Relaxed point defects in Cu3PS4 (Pmn21)

Each is one defect in a periodic cell, named by the atoms that it adds and removes. Nearby atoms may have rearranged, and its site needn't be the most stable one. Unless it was free, the lattice is the bulk crystal's, which may come from another functional.

One Cu vacancy (Cu23P8S32, charge -1), relaxed in r2SCAN+rVV10:
63
Lattice="7.1833 6.2636 -6.0202 7.1833 -6.2636 -6.0202 -7.1833 6.2636 -6.0202" pbc="T T T"
S 7.187 5.137 -16.001
Cu 5.364 4.244 -14.981
Cu 9.011 4.224 -14.998
P 3.591 7.354 -15.009
S 3.593 1.134 -12.983
S 10.776 1.125 -12.981
S 3.593 7.259 -12.983
S 7.171 0.83 -12.783
S 1.688 4.207 -12.733
S 5.491 4.208 -12.735
S 8.919 4.191 -12.743
S 1.707 10.431 -12.748
P 7.174 5.133 -12.072
Cu 8.947 2.032 -11.991
Cu 1.769 2.06 -11.995
Cu 5.414 2.062 -11.991
Cu 1.821 8.273 -12.003
S 7.184 -1.128 -9.98
S -0.012 5.128 -9.981
S 7.197 5.13 -9.984
S 3.594 5.466 -9.868
S 3.592 -0.824 -9.775
S 10.776 -0.831 -9.774
S -1.893 2.072 -9.732
S 1.888 2.082 -9.739
S 5.295 2.081 -9.737
S 9.077 2.072 -9.736
S 1.898 8.342 -9.739
S -1.891 8.355 -9.738
Cu 5.358 -2.039 -8.98
Cu 9.008 -2.018 -8.958
Cu 0 0.937 -9.015
Cu 7.184 0.937 -9.015
P 3.591 1.106 -9.041
Cu -1.826 4.223 -8.98
Cu 9.009 4.222 -8.98
Cu 1.862 4.259 -9.017
Cu 5.327 4.258 -9.019
Cu 0.001 7.201 -9.035
P 3.591 7.311 -9.046
S 3.592 1.132 -6.963
S 7.194 -5.433 -6.765
S 0.004 0.823 -6.75
S 7.179 0.825 -6.751
S 1.702 4.186 -6.751
S 5.482 4.187 -6.753
S 5.451 -2.073 -6.724
S -1.707 4.165 -6.728
Cu 5.421 -4.23 -5.968
P 7.192 -1.127 -6.049
Cu 3.592 -0.935 -6.006
Cu -1.818 2.007 -5.981
Cu 1.761 2.037 -5.972
Cu 5.423 2.038 -5.972
P -0.002 5.16 -6.036
P 7.185 5.162 -6.036
Cu -3.591 5.326 -6.022
Cu 3.592 5.325 -6.008
S 3.591 -0.82 -3.742
S -1.899 2.076 -3.717
S 1.892 2.093 -3.719
Cu -0.001 0.938 -3.016
P 3.592 1.111 -3.019
